Relaxed surfaces of Zr4Te5As (Cm)

Miller indices refer to the conventional cell with roughly a = 20.2 Å, b = 3.9 Å, c = 6.6 Å, beta = 90.5°. A slab's termination, or an adsorbate's site, needn't be the most stable one. Unless it was free, the lattice is the bulk crystal's, which may come from another functional.

A (31-2) slab (5 As, 25 Te and 20 Zr atoms), relaxed in r2SCAN+rVV10 with the first 15 atoms held:
50
Lattice="10.3032 0 0 -4.5788 11.1223 0 0 0 25.5709" pbc="T T F"
As 6.909 0.57 10.831
Te 3.953 8.176 10.884
Te -2.88 7.358 12.292
Te -4.447 10.883 12.305
Te -1.273 3.717 12.369
Zr 6.388 2.448 12.735
Zr -0.194 6.528 12.723
Zr -1.712 10.035 12.804
Zr 1.351 2.329 12.92
As 3.914 1.418 13.227
Te 2.373 5.181 13.188
Te 0.958 9.024 13.279
Te 7.44 0.609 14.701
Te 4.428 8.206 14.687
Te 6.035 4.565 14.764
Te 1.668 9.239 7.404
Te 4.591 1.87 7.483
Te 3.147 5.665 7.5
Te 6.826 7.109 7.757
Te 8.329 3.356 8.095
Zr 7.273 0.632 8.238
Zr 5.702 4.576 8.179
Zr 4.28 8.302 8.164
Zr 1.974 0.757 8.329
As 5.256 10.896 8.308
Te 0.024 6.52 9.848
Te -1.47 9.933 9.892
Te 1.702 2.939 9.995
Zr 9.373 1.63 10.264
Zr 2.659 5.725 10.371
Zr 1.234 9.157 10.4
Zr 4.32 1.466 10.492
Te 5.301 4.378 10.895
Zr 3.418 3.292 15.243
Zr 7.158 7.389 15.162
Zr 5.667 10.869 15.167
Zr 8.68 3.224 15.25
As 0.939 2.226 15.605
Te -0.564 6.088 15.627
Te -1.979 9.869 15.719
Zr 0.355 4.073 17.322
Zr 7.255 0.656 17.447
Te 4.509 1.643 17.449
Zr 4.145 8.215 17.41
Zr 5.821 4.176 17.488
Te 3.007 5.314 17.478
Te 1.549 9.165 17.767
As 8.25 3.159 17.992
Te 6.625 6.895 18.116
Te 5.268 10.724 18.122

A (310) slab (4 As, 20 Te and 16 Zr atoms), relaxed in r2SCAN+rVV10 with the first 14 atoms held:
40
Lattice="6.6657 0 0 -0.1324 12.0272 0 0 0 27.6805" pbc="T T F"
Zr 6.586 4.118 12.01
Zr 3.076 4.27 12.096
Zr 6.613 0.382 12.164
Zr 6.513 8.588 12.269
As 1.566 2.318 13.251
Te 1.499 6.384 13.284
Te 1.627 10.478 13.331
Te 4.701 0.262 14.349
Te 4.676 8.434 14.436
Te 4.845 4.457 14.454
Zr 6.586 2.193 15.435
Zr 3.076 2.346 15.52
Zr 6.481 10.485 15.588
Zr 6.513 6.664 15.694
Te 5.223 0.32 7.261
Te 4.915 4.3 7.38
Te 4.902 8.211 7.484
Zr 3.226 6.172 8.816
Zr 6.464 2.317 8.874
Zr 6.499 6.201 8.852
Zr 6.296 10.44 8.876
Te 1.673 0.353 9.77
As 1.543 4.266 9.812
Te 1.579 8.406 9.763
Te 4.634 2.155 10.938
Te 4.603 10.363 11.035
Te 4.805 6.422 11.148
As 1.601 0.377 16.595
Te 1.611 4.533 16.65
Te 1.697 8.543 16.717
Te 4.819 2.575 17.948
Te 4.578 10.325 17.922
Te 4.771 6.5 17.981
Zr 6.64 0.294 18.704
Zr 2.956 0.468 18.873
Zr 0.07 4.692 18.934
Zr 0.018 8.594 18.928
As 1.418 10.559 19.92
Te 1.284 2.386 20.287
Te 1.218 6.591 20.563

A (401) slab (3 As, 15 Te and 12 Zr atoms), relaxed in r2SCAN+rVV10 with the first 10 atoms held:
30
Lattice="3.9283 0 0 1.9641 17.0648 0 0 0 26.6307" pbc="T T F"
Te 3.928 6.16 11.596
Te 3.928 10.357 11.884
Zr 1.964 8.178 11.993
Zr 3.928 15.967 12.958
Te 1.964 13.677 13.066
As 3.928 0.792 13.211
Te 1.964 4.037 14.148
Zr 3.928 6.138 14.561
Te 1.964 8.251 14.797
Zr 1.964 1.285 15.035
Te 3.928 5.101 7.415
Te 3.928 1.062 7.495
Zr 1.964 3.171 7.923
Te 1.964 8.348 8.928
Zr 3.928 10.46 9.127
As 1.964 12.351 9.209
Te 3.928 15.872 10.021
Zr 3.928 0.893 10.446
Te 1.964 3.021 10.7
Zr 3.928 13.113 10.857
Te 3.928 11.393 15.619
Zr 1.964 13.516 16.008
Te 3.928 15.647 16
Zr 1.964 4.119 16.915
Te 3.928 1.895 17.193
Zr 1.964 7.487 17.415
As 3.928 5.805 17.464
Zr 3.928 11.474 18.384
Te 1.964 13.494 18.919
Te 1.964 9.55 19.372

A (100) slab (1 As, 5 Te and 4 Zr atoms), relaxed in r2SCAN+rVV10 with the first 4 atoms held:
10
Lattice="3.9283 0 0 0 6.6657 0 0 0 24.2436" pbc="T T F"
As 1.964 1.434 10.832
Zr 0 6.453 11.793
Zr 0 2.943 11.967
Te 1.964 4.712 13.286
Te 0 1.072 7.108
Zr 1.964 6.578 8.704
Te 0 4.543 9.521
Te 0 1.525 14.435
Zr 1.964 6.356 15.515
Te 0 5.178 17.092

A (201) slab (3 As, 15 Te and 12 Zr atoms), relaxed in r2SCAN+rVV10 with the first 14 atoms held:
30
Lattice="3.9283 0 0 1.9641 12.4959 0 0 0 31.636" pbc="T T F"
Zr 3.928 1.299 12.034
Te 1.964 3.218 12.95
Te 1.964 8.911 13.093
Zr 3.928 11.111 13.742
As 3.928 0.317 14.6
Te 3.928 5.918 14.833
Zr 1.964 7.694 15.87
Zr 1.964 0.185 16.485
Te 1.964 3.075 16.548
Te 3.928 9.789 16.481
Zr 3.928 4.926 17.627
Te 1.964 6.844 18.543
Te 3.928 0.041 18.686
Zr 1.964 2.241 19.335
Te 1.964 5.223 7.434
Zr 3.928 7.036 8.515
As 1.964 8.825 9.095
Te 3.928 2.263 9.246
Zr 1.964 4.099 10.197
Zr 3.928 9.058 10.887
Te 3.928 11.943 10.945
Te 3.928 6.08 11.158
As 3.928 3.945 20.162
Te 3.928 9.766 20.418
Zr 1.964 11.7 21.47
Zr 1.964 4.076 21.846
Te 1.964 1.258 22.255
Te 1.964 6.714 23.025
Zr 3.928 8.865 22.995
Te 1.964 10.573 24.18

A (001) slab (2 As, 10 Te and 8 Zr atoms), relaxed in r2SCAN+rVV10 with the first 10 atoms held:
20
Lattice="3.9283 0 0 1.9641 10.4857 0 0 0 26.735" pbc="T T F"
As 1.964 1.309 11.046
Te 1.964 8.233 11.024
Te 3.928 4.643 11.197
Zr 3.928 0.192 12.57
Te 3.928 2.603 14.165
Te 1.964 5.923 14.23
Te 3.928 9.382 14.355
Zr 3.928 0.411 16.077
Zr 1.964 3.593 16.065
Zr 3.928 6.872 16.055
Te 3.928 2.42 7.566
Te 1.964 5.828 7.574
Te 3.928 9.372 7.648
Zr 3.928 6.971 9.314
Zr 3.928 0.193 9.361
Zr 1.964 3.535 9.394
As 1.964 1.44 17.717
Te 1.964 8.3 17.784
Te 3.928 4.754 17.902
Zr 3.928 0.298 18.97

A (11-2) slab (5 As, 25 Te and 20 Zr atoms), relaxed in r2SCAN+rVV10 with the first 24 atoms held:
50
Lattice="10.3032 0 0 -1.5833 10.55 0 0 0 28.9692" pbc="T T F"
Te 9.03 2.086 11.8
Zr 6.388 0.768 11.868
Zr 1.351 0.609 12.022
As 2.33 10.202 12.113
Te 7.423 5.649 12.551
Zr -0.194 4.743 12.783
Te 2.373 3.326 12.93
Te 5.856 9.079 13.365
Zr 8.591 8.14 13.658
Te 0.958 7.048 13.892
Te 6.035 2.368 14.325
Zr 3.393 1.049 14.394
Zr 8.659 0.891 14.548
As -0.665 10.484 14.639
Te 4.428 5.931 15.077
Zr 7.114 5.025 15.309
Te 9.68 3.608 15.456
Te 2.861 9.361 15.891
Zr 5.595 8.422 16.184
Te 8.265 7.33 16.418
Zr 0.397 1.331 16.92
Te 3.039 2.65 16.851
Zr 5.663 1.173 17.073
As 8.226 0.215 17.165
Te 3.834 5.31 7.604
Te 1.547 8.7 8.293
Zr 4.028 7.71 8.953
Te 1.625 1.686 9.144
As 5.283 10.05 9.415
Zr 4.283 0.431 9.644
Zr 9.34 0.398 9.663
Te 0.206 5.313 10.007
Zr 2.9 4.252 10.081
Te 5.483 2.986 10.279
Te 8.855 8.714 10.801
Zr 1.266 7.83 11.138
Te 3.91 6.612 11.461
Te 1.48 6.206 17.519
Zr 4.219 5.303 17.862
Te 6.768 3.901 18.028
Te -0.178 9.749 18.615
Zr 2.522 8.698 18.797
Te 5.25 7.668 18.997
Zr 7.606 1.554 19.28
Zr 2.772 1.566 19.381
As 5.219 0.497 19.707
Te -0.003 2.729 19.721
Zr 1.466 5.227 20.064
Te 3.888 4.027 20.581
Te 1.635 7.6 21.368

A (712) slab (6 As, 30 Te and 24 Zr atoms), relaxed in r2SCAN+rVV10 with the first 26 atoms held:
60
Lattice="10.3032 0 0 0.0951 13.8151 0 0 0 28.5098" pbc="T T F"
Te 9.775 8.175 11.846
Zr 1.283 0.42 12.005
Te 3.134 6.501 12.097
Te 8.852 1.275 12.492
As 5.326 2.957 12.459
Zr 7.209 9.249 12.782
Zr 2.763 3.676 13.097
Zr 7.8 3.897 13.108
Te 4.523 10.037 13.286
Te 1.053 11.665 13.295
Te 6.78 6.52 13.774
Zr 8.686 12.581 13.934
Te 0.139 4.846 14.025
As 2.33 1.302 14.388
Te 5.951 13.436 14.421
Zr 4.214 7.594 14.711
Zr 10.071 2.021 15.025
Zr 4.805 2.242 15.037
Te 1.527 8.382 15.215
Te 8.361 10.01 15.223
Te 3.785 4.865 15.703
Zr 5.691 10.926 15.863
Te 7.447 3.191 15.954
Te 2.956 11.781 16.35
As 9.733 13.462 16.317
Zr 1.218 5.939 16.639
Te 4.031 0.716 7.606
Te 4.651 4.592 8.613
As 0.902 6.501 8.712
Zr 2.907 12.643 9.164
Zr 3.328 7.017 9.387
Te 0.23 13.338 9.352
Zr 8.747 6.922 9.517
Te 2.481 9.866 9.503
Te 6.132 8.123 9.961
Zr 4.186 2.163 10.103
Te 1.545 2.898 10.488
As 8.315 4.661 10.62
Zr 10.354 10.912 10.887
Zr 5.768 5.396 11.191
Zr 0.502 5.498 11.174
Te 7.637 11.647 11.282
Te 4.126 13.417 11.473
Zr 7.079 0.426 16.96
Zr 1.849 0.555 17.004
Te 8.705 6.577 16.996
Te 5.305 8.379 17.218
Te 0.959 3.204 17.655
Zr 2.53 9.101 17.671
Te 4.473 1.673 17.915
As 6.7 11.915 18.29
Zr 8.775 4.081 18.439
Zr 4.235 12.813 18.604
Te 10.31 10.026 18.816
Zr 9.265 12.799 18.776
Te 2.543 6.662 19.171
Zr 10.129 7.259 19.283
Te 8.083 1.495 19.581
Te 1.661 13.45 19.785
Te 8.949 5.348 20.916

A (401) slab (3 As, 15 Te and 12 Zr atoms), relaxed in r2SCAN+rVV10 with the first 10 atoms held:
30
Lattice="3.9283 0 0 1.9641 17.0648 0 0 0 26.3215" pbc="T T F"
Zr 3.928 5.449 11.596
Te 1.964 3.158 11.703
As 1.964 7.339 11.849
Te 3.928 10.583 12.785
Zr 1.964 12.685 13.198
Te 3.928 14.797 13.434
Zr 3.928 7.832 13.672
Te 3.928 0.901 14.328
Te 3.928 5.098 14.617
Zr 1.964 2.919 14.726
Te 3.928 14.897 7.594
As 1.964 1.803 7.929
Zr 1.964 16.992 7.995
Te 3.928 5.411 8.615
Te 3.928 9.44 8.792
Zr 1.964 7.508 9.242
Zr 3.928 2.644 9.532
Te 1.964 12.697 10.25
Zr 3.928 14.737 10.545
Te 1.964 16.949 10.787
Zr 3.928 10.703 15.721
Te 1.964 8.386 15.76
As 1.964 12.432 16.034
Zr 3.928 14.093 16.077
Zr 3.928 0.986 17.114
Te 1.964 3.018 17.618
Te 3.928 16.113 18.082
Zr 1.964 8.562 18.557
Te 3.928 10.685 18.764
Te 3.928 6.665 19.175

A (312) slab (5 As, 25 Te and 20 Zr atoms), relaxed in r2SCAN+rVV10 with the first 28 atoms held:
50
Lattice="10.3032 0 0 4.4075 11.1913 0 0 0 29.3878" pbc="T T F"
Te 3.953 2.884 11.708
Zr 7.8 7.607 11.83
Zr 13.066 7.396 11.895
Zr 11.586 3.964 11.993
Zr 10.109 0.439 12.06
Te 8.852 4.934 12.155
Te 7.423 1.352 12.262
Te 10.442 8.814 12.364
As 2.33 5.612 13.926
Te 3.785 9.41 13.932
Te 0.958 1.995 14.089
Zr 4.805 6.718 14.211
Zr 10.071 6.507 14.276
Zr 8.591 3.075 14.374
Zr 11.521 10.741 14.441
Te 5.856 4.045 14.536
Te 4.428 0.463 14.643
Te 7.447 7.926 14.745
As 9.638 4.723 16.307
Te 11.092 8.522 16.313
Te 8.265 1.106 16.47
Zr 12.112 5.83 16.592
Zr 7.075 5.619 16.657
Zr 5.595 2.186 16.755
Zr 8.526 9.853 16.822
Te 2.861 3.157 16.917
Te 5.84 10.766 17.024
Te 4.451 7.037 17.126
Te 3.912 2.984 7.716
Zr 2.604 1.557 9.727
Te 11.82 6.018 9.74
Te 10.258 2.283 9.823
Zr 4.013 4.853 9.823
Te 6.693 10.237 11.024
As 5.309 6.633 11.43
As 6.577 3.857 18.653
Te 8.264 7.594 18.696
Te 5.306 0.223 18.886
Zr 4.003 4.795 19.004
Zr 9.118 4.803 19.041
Zr 5.838 8.815 19.109
Zr 2.63 1.245 19.181
Te 10.167 2.167 19.248
Te 11.701 6.2 19.533
Zr 11.377 3.852 21.039
As 3.614 3.059 21.09
Te 4.954 6.788 21.054
Zr 6.041 4.247 21.158
Te 6.271 10.541 21.19
Te 8.767 4.719 22.007

A (312) slab (8 As, 40 Te and 32 Zr atoms), relaxed in r2SCAN+rVV10 with the first 23 atoms held:
80
Lattice="10.3032 0 0 4.4075 11.1913 0 0 0 36.5307" pbc="T T F"
As 9.638 4.723 16.307
Te 11.092 8.522 16.313
Te 8.265 1.106 16.47
Zr 12.112 5.83 16.592
Zr 7.075 5.619 16.657
Zr 5.595 2.186 16.755
Zr 8.526 9.853 16.822
Te 2.861 3.157 16.917
Te 5.84 10.766 17.024
Te 4.451 7.037 17.126
As 6.643 3.835 18.688
Te 8.097 7.633 18.694
Te 5.27 0.218 18.851
Zr 4.08 4.73 19.038
Zr 9.117 4.941 18.973
Zr 2.6 1.298 19.136
Zr 5.531 8.964 19.203
Te 10.169 2.268 19.298
Te 13.148 9.878 19.405
Te 11.759 6.149 19.507
As 3.647 2.946 21.069
Te 5.102 6.745 21.075
Te 6.682 10.52 21.232
Te 4.157 2.909 7.875
Te 11.86 5.986 9.741
Zr 2.72 1.574 9.844
Te 10.361 2.296 9.771
Zr 4.019 4.761 9.981
Te 6.768 10.258 11.097
As 5.234 6.608 11.501
Te 3.915 2.852 11.958
Zr 11.513 4.022 11.981
Zr 12.941 7.272 12.043
Zr 7.602 7.625 12.047
Zr 10.265 0.568 12.068
Te 8.799 5.013 12.089
Te 7.52 1.319 12.201
Te 10.398 8.745 12.245
Te 3.813 9.43 13.74
As 2.322 5.536 13.985
Te 0.967 2.047 14.129
Zr 10.072 6.54 14.248
Zr 4.803 6.702 14.222
Zr 8.589 3.114 14.345
Zr 11.534 10.697 14.38
Te 4.456 0.442 14.641
Te 5.856 4.041 14.553
Te 7.43 7.951 14.787
Zr 6.118 4.068 21.343
Zr 11.384 3.851 21.429
Zr 9.905 0.404 21.515
Zr 12.832 8.048 21.57
Te 7.193 1.405 21.696
Te 10.133 8.97 21.791
Te 8.768 5.281 21.884
As 10.956 2.053 23.447
Te 12.466 5.832 23.462
Te 13.997 9.607 23.588
Zr 3.144 3.113 23.749
Zr 8.42 3.013 23.811
Zr 11.326 10.673 23.847
Zr 9.942 7.155 23.969
Te 4.179 0.433 24.059
Te 5.769 4.45 24.266
Te 7.199 8 24.263
As 7.897 1.183 25.753
Te 9.659 4.912 25.881
Te 11.082 8.752 26.027
Zr 5.34 2.133 26.104
Zr 10.445 2.101 26.165
Zr 7.212 6.066 26.327
Zr 8.385 9.719 26.35
Te 5.611 10.647 26.393
Te 2.73 3.505 26.678
As 4.94 0.389 28.209
Zr 2.398 1.158 28.173
Te 6.246 4.08 28.236
Zr 7.37 1.552 28.264
Te 7.682 7.832 28.378
Te 10.089 2.009 29.135

A (301) slab (5 As, 25 Te and 20 Zr atoms), relaxed in r2SCAN+rVV10 with the first 20 atoms held:
50
Lattice="3.9283 0 0 0 29.1595 0 0 0 28.0509" pbc="T T F"
Te 0 14.39 12.126
Te 0 4.587 12.294
Te 0 24.086 12.409
Zr 0 11.541 12.618
Zr 1.964 26.37 12.624
Zr 1.964 16.413 12.83
Zr 1.964 6.53 12.971
As 0 28.205 13.14
Te 0 8.702 13.169
Te 0 18.471 13.36
Te 1.964 2.126 14.523
Te 1.964 21.482 14.69
Te 1.964 11.823 14.806
Zr 0 14.106 15.02
Zr 1.964 28.437 15.015
Zr 0 4.149 15.226
Zr 0 23.425 15.368
As 1.964 15.941 15.536
Te 1.964 25.598 15.566
Te 1.964 6.207 15.757
Te 0 0.107 7.516
Te 0 19.39 7.566
Te 0 4.118 8.013
Zr 1.964 2.134 8.24
Zr 1.964 21.379 8.274
As 0 23.25 8.496
Te 1.964 26.662 9.7
Te 1.964 16.822 9.909
Te 1.964 7.15 9.965
Zr 1.964 23.811 10.21
Zr 0 28.677 10.408
Zr 0 9.216 10.46
Zr 0 18.81 10.487
As 1.964 11.058 10.858
Te 1.964 1.589 10.966
Te 1.964 20.936 11.047
Te 0 9.451 17.037
Zr 0 16.391 17.154
Te 0 28.738 17.234
Zr 1.964 1.821 17.275
Zr 1.964 21.157 17.449
Zr 1.964 11.542 17.705
As 0 3.413 18.059
Te 0 13.706 18.073
Te 0 19.101 18.099
Zr 1.964 5.087 18.237
Te 0 23.076 18.258
Zr 0 9.108 19.751
Te 1.964 7.022 20.339
Te 1.964 11.016 20.582

A (20-1) slab (3 As, 15 Te and 12 Zr atoms), relaxed in r2SCAN+rVV10 with the first 12 atoms held:
30
Lattice="3.9283 0 0 1.9641 12.3538 0 0 0 30.5735" pbc="T T F"
Te 3.928 6.374 11.759
Te 3.928 3.055 13.157
Zr 3.928 0.178 13.584
Te 1.964 9.49 13.55
Te 1.964 5.815 15.003
Zr 1.964 2.864 15.291
As 1.964 0.123 15.49
Zr 1.964 10.715 16.171
Te 3.928 8.661 16.975
Zr 3.928 5.63 17.052
Te 3.928 2.848 17.416
Te 1.964 11.884 18.815
Te 3.928 6.439 7.399
Te 3.928 1.019 7.775
Zr 3.928 3.739 8.228
Te 1.964 9.35 9.322
Zr 1.964 6.436 9.593
As 1.964 3.716 10.005
Zr 3.928 1.811 10.507
Te 3.928 12.159 11.331
Zr 3.928 9.139 11.371
Te 1.964 5.972 19.213
Zr 1.964 9.028 19.301
Te 1.964 2.316 20.406
Zr 3.928 11.666 20.939
As 3.928 8.929 21.242
Zr 1.964 7.069 21.77
Zr 3.928 2.354 22.331
Te 3.928 5.225 22.918
Te 1.964 12.03 23.13
